Relaxed structures: Pnma Mg2SiO4(101) on Fd-3m Ge(100)

1 cell of Mg2SiO4(101) on 4 of Ge(100), with [010] along [001]; the film is strained by +1.3% and −4.8% in the plane and +1.0% along its normal. The learned potential PET-MAD placed the film on the substrate, for up to three pairs of terminations. DFT then relaxed up to 6 Å on each side of the interface, with the rest of the substrate held and the rest of the film rigid, and the same atoms of each slab alone.

The interface (64 Ge, 8 H, 40 Mg, 80 O and 20 Si atoms), relaxed in r2SCAN+rVV10:
212
Lattice="4.0008 4.0008 0 -8.0016 8.0016 0 0 0 60.48" pbc="T T F"
H -1.188 2.007 7.875
H 1.194 2.016 7.87
H -5.189 6.008 7.875
H -2.807 6.016 7.87
H -1.188 6.008 7.875
H 1.194 6.016 7.87
H -5.189 10.009 7.875
H -2.807 10.017 7.87
Ge 0.005 2.009 8.815
Ge -3.996 6.01 8.815
Ge 0.005 6.01 8.815
Ge -3.996 10.011 8.815
Ge 0.003 0.008 10.192
Ge -3.997 4.009 10.192
Ge 0.003 4.009 10.192
Ge -3.997 8.01 10.192
Ge -1.997 4.005 11.601
Ge 2.004 4.005 11.601
Ge -5.998 8.006 11.601
Ge -1.997 8.006 11.601
Ge -2 2.005 13.022
Ge 2.001 2.005 13.022
Ge -6 6.005 13.022
Ge -2 6.005 13.022
Ge 0 2 14.439
Ge -4.001 6.001 14.439
Ge 0 6.001 14.439
Ge -4.001 10.002 14.439
Ge 0 0 15.853
Ge -4.001 4.001 15.853
Ge 0 4.001 15.853
Ge -4.001 8.002 15.853
Ge -2 4.001 17.268
Ge 2 4.001 17.268
Ge -6.001 8.002 17.268
Ge -2 8.002 17.268
Ge -2 2 18.682
Ge 2 2 18.682
Ge -6.001 6.001 18.682
Ge -2 6.001 18.682
Ge 0 2 20.097
Ge -4.001 6.001 20.097
Ge 0 6.001 20.097
Ge -4.001 10.002 20.097
Ge 0 0 21.511
Ge -4.001 4.001 21.511
Ge 0 4.001 21.511
Ge -4.001 8.002 21.511
Ge -2 4.001 22.926
Ge 2 4.001 22.926
Ge -6.001 8.002 22.926
Ge -2 8.002 22.926
Ge -2 2 24.34
Ge 2 2 24.34
Ge -6.001 6.001 24.34
Ge -2 6.001 24.34
Ge -0.008 6.012 25.706
Ge -4.015 9.989 25.688
Ge 0.016 2.034 25.818
Ge -3.989 5.969 25.812
Ge -4.026 8.046 27.139
Ge -3.999 11.928 27.117
Ge 0.003 4.129 27.211
Ge 0.014 7.906 27.224
Ge 2.062 4.014 28.587
Ge -2.064 7.948 28.593
Ge -6.026 8.014 28.569
Ge -1.987 4.034 28.714
Ge -0.983 1.99 29.882
Ge 1.579 2.015 29.888
Ge -5.377 5.956 29.928
Ge -2.74 6.059 29.989
Mg -4.34 9.794 31.528
Mg -0.701 5.46 31.568
O -1.127 2.022 31.737
O -2.343 9.701 31.723
O 0.877 4.303 31.804
O -4.618 8.005 32.347
Mg 0.639 2.51 32.675
Si 1.604 5.489 32.67
Mg -3.3 6.508 32.672
O 0.437 6.614 32.717
O -1.972 5.013 32.889
O -7.143 8.544 33.232
O -5.331 10.293 33.185
Si -2.027 9.287 33.307
Si -5.563 8.67 33.511
O -2.228 7.723 33.708
O -4.503 5.523 33.787
O -0.238 3.356 34.237
O 2.122 5.038 34.152
Si -1.422 4.512 34.286
Mg -0.291 7.437 34.439
Mg -4.339 11.524 34.425
O -2.879 10.036 34.502
O -5.078 8.225 35.004
O -0.727 5.645 35.239
O -2.525 3.814 35.261
Mg 0.849 4.314 35.644
Mg -5.16 6.301 35.648
Mg -3.146 8.302 35.612
Mg -1.154 2.279 35.656
O 0.205 0.726 36.12
O 2.412 2.945 36.104
O -1.226 8.367 36.26
O -3.405 6.557 36.64
Mg -5.959 9.109 36.818
Mg -1.963 5.097 36.876
O -0.427 3.571 37.068
Si 3.072 4.069 37.097
O 1.908 5.241 37.104
O -5.733 7.077 37.537
O -3.939 8.882 37.537
Si -0.732 7.868 37.715
Si -4.16 7.305 37.913
O -3.16 4.095 38.093
O -0.952 6.29 38.09
O 1.202 1.928 38.524
Si 0.039 3.101 38.531
O 3.539 3.595 38.567
Mg 1.082 6.062 38.796
Mg -2.923 10.065 38.786
O -1.476 8.616 38.991
O -3.679 6.816 39.373
O -1.083 2.426 39.511
O 0.703 4.231 39.51
Mg 0.275 0.863 39.981
Mg 2.275 2.865 39.981
Mg -3.726 4.865 39.981
Mg -1.724 6.865 39.98
O -6.369 7.305 40.451
O -4.155 9.5 40.453
O 0.229 6.917 40.589
O -1.975 5.115 40.972
Mg -0.528 3.665 41.177
Mg -4.532 7.668 41.165
O 1.011 2.135 41.396
O 3.348 3.8 41.439
Si -3.49 10.63 41.431
O -4.292 5.637 41.871
O -2.499 7.442 41.871
Si 0.708 6.428 42.049
Si -2.72 5.865 42.247
O -1.72 2.655 42.427
O 0.489 4.85 42.424
Si 1.479 1.661 42.866
O -5.359 8.49 42.858
O -3.022 10.156 42.901
Mg 2.522 4.622 43.131
Mg -1.483 8.624 43.121
O -0.036 7.176 43.325
O -2.239 5.375 43.707
O 0.357 0.986 43.846
O 2.143 2.791 43.845
Mg -2.285 3.425 44.315
Mg -0.284 5.424 44.315
Mg -6.286 7.425 44.315
Mg -4.286 9.426 44.316
O -4.929 5.865 44.785
O -2.715 8.06 44.787
O 1.669 5.477 44.924
O -0.535 3.675 45.306
Mg 0.912 2.225 45.511
Mg -3.091 6.228 45.499
O -5.551 8.696 45.73
Si -2.049 9.19 45.766
O -3.213 10.362 45.773
O -2.852 4.197 46.206
O -1.058 6.002 46.206
Si 2.148 4.987 46.384
Si -1.279 4.424 46.582
O -0.28 1.215 46.762
O 1.929 3.41 46.759
O -3.919 7.049 47.193
Si -5.082 8.222 47.2
O -1.582 8.716 47.235
Mg -0.042 7.184 47.455
Mg -4.05 11.199 47.488
O 1.383 5.737 47.635
O -0.792 3.91 48.008
O -6.211 7.568 48.189
O -4.423 9.36 48.174
Mg 1.108 3.981 48.612
Mg -0.895 2.016 48.663
Mg -4.786 6.002 48.693
Mg -2.863 8.015 48.68
O -3.493 4.353 49.067
O -1.371 6.61 49.096
O 3.005 4.08 49.314
O 0.838 2.264 49.704
Mg -5.665 8.812 49.839
Mg -1.816 4.889 50.003
Si -0.603 7.679 50.05
O -1.702 8.928 50.109
O -4.107 7.352 50.181
O 0.31 4.662 50.417
O -1.492 2.913 50.508
Si 3.412 3.61 50.816
Si 0.08 3.129 50.906
O -6.949 7.812 51.071
O -4.73 10.029 51.121
Mg 1.355 5.79 51.547
O -0.164 7.082 51.485
Mg -2.743 9.846 51.529
O -2.907 5.467 51.669
Si -3.66 6.908 51.743
O 2.858 4.571 52.017
O 0.505 2.863 52.409
Mg 0.747 1.028 52.545
O -2.75 8.081 52.457
O -5.053 6.481 52.563
Mg -0.696 8.557 52.591

The strained slab of Pnma Mg2SiO4(101) alone (40 Mg, 80 O and 20 Si atoms), relaxed in r2SCAN+rVV10:
140
Lattice="4.0008 4.0008 0 -8.0016 8.0016 0 0 0 34.56" pbc="T T F"
O 1.325 4.104 6.849
Mg -0.6 4.467 6.872
Mg -4.139 9.944 6.901
O -1.088 2.407 6.952
O -2.307 9.666 7.001
O -4.6 8.034 7.392
Si 1.745 5.497 7.676
O 0.299 6.245 7.753
Mg 0.664 2.408 7.894
O -2.1 4.992 7.942
Mg -3.387 6.516 7.875
O -7.152 8.418 8.282
O -5.379 10.217 8.361
Si -2.045 9.241 8.511
Si -5.571 8.57 8.597
O -2.263 7.67 8.906
O -4.515 5.471 9.002
O 2.186 5.057 9.239
O -0.249 3.466 9.302
Si -1.512 4.553 9.383
Mg -0.295 7.343 9.433
Mg -4.368 11.498 9.591
O -2.913 9.996 9.709
O -5.097 8.154 10.093
O -2.569 3.768 10.334
O -0.833 5.664 10.361
Mg -1.149 2.294 10.748
Mg 0.825 4.385 10.729
Mg -5.192 6.261 10.815
Mg -3.162 8.263 10.758
O 0.186 0.729 11.243
O 2.383 2.95 11.227
O -1.264 8.359 11.406
O -3.435 6.543 11.784
Mg -1.993 5.098 12.009
Mg -5.98 9.11 11.95
O -0.443 3.577 12.18
Si 3.045 4.072 12.222
O 1.882 5.245 12.229
O -5.759 7.081 12.662
O -3.965 8.886 12.662
Si -0.758 7.872 12.84
Si -4.186 7.309 13.038
O -3.187 4.099 13.218
O -0.978 6.294 13.215
O 1.176 1.932 13.649
Si 0.012 3.105 13.657
O 3.512 3.599 13.692
Mg 1.055 6.066 13.921
Mg -2.949 10.069 13.912
O -1.503 8.62 14.116
O -3.705 6.819 14.498
O -1.11 2.43 14.637
O 0.677 4.235 14.636
Mg 0.249 0.867 15.106
Mg 2.249 2.869 15.107
Mg -3.752 4.869 15.106
Mg -1.751 6.869 15.106
O -6.396 7.309 15.576
O -4.181 9.504 15.578
O 0.202 6.921 15.715
O -2.002 5.119 16.097
Mg -0.555 3.669 16.302
Mg -4.558 7.672 16.29
O 0.984 2.139 16.521
O 3.322 3.804 16.564
Si -3.516 10.634 16.557
O -4.319 5.641 16.997
O -2.525 7.446 16.997
Si 0.682 6.431 17.175
Si -2.746 5.869 17.373
O 0.462 4.854 17.55
O -1.746 2.659 17.553
Si 1.453 1.665 17.991
O -5.386 8.494 17.984
O -3.049 10.16 18.026
Mg -1.509 8.628 18.246
Mg 2.496 4.626 18.256
O -0.063 7.18 18.45
O -2.265 5.379 18.832
O 0.331 0.99 18.971
O 2.117 2.795 18.97
Mg -2.312 3.429 19.441
Mg -0.31 5.428 19.44
Mg -6.312 7.429 19.441
Mg -4.312 9.43 19.441
O -4.955 5.869 19.911
O -2.741 8.064 19.913
O 1.642 5.481 20.049
O -0.561 3.679 20.432
Mg 0.886 2.229 20.636
Mg -3.118 6.232 20.625
O -5.577 8.7 20.856
Si -2.076 9.194 20.891
O -3.24 10.366 20.898
O -2.878 4.201 21.331
O -1.085 6.005 21.331
Si 2.122 4.991 21.509
Si -1.306 4.428 21.707
O -0.306 1.219 21.887
O 1.903 3.414 21.884
O -3.945 7.053 22.318
Si -5.109 8.226 22.325
O -1.609 8.72 22.361
Mg -0.069 7.188 22.581
Mg -4.076 11.203 22.614
O 1.357 5.741 22.76
O -0.818 3.914 23.133
O -6.237 7.572 23.314
O -4.45 9.364 23.299
Mg 1.081 3.985 23.737
Mg -0.921 2.02 23.788
Mg -4.813 6.006 23.818
Mg -2.889 8.019 23.805
O -3.519 4.357 24.193
O -1.397 6.614 24.221
O 2.979 4.083 24.44
O 0.811 2.268 24.829
Mg -5.692 8.816 24.964
Mg -1.842 4.893 25.128
Si -0.629 7.683 25.175
O -1.728 8.932 25.234
O -4.133 7.356 25.306
O 0.284 4.666 25.543
O -1.518 2.917 25.633
Si 3.386 3.614 25.941
Si 0.054 3.133 26.031
O -6.975 7.816 26.196
O -4.757 10.033 26.246
O -0.191 7.085 26.611
Mg 1.329 5.795 26.672
Mg -2.769 9.85 26.654
O -2.933 5.471 26.794
Si -3.686 6.912 26.869
O 2.832 4.575 27.142
O 0.479 2.867 27.534
O -2.776 8.085 27.583
Mg 0.721 1.032 27.67
O -5.079 6.485 27.688
Mg -0.723 8.561 27.717
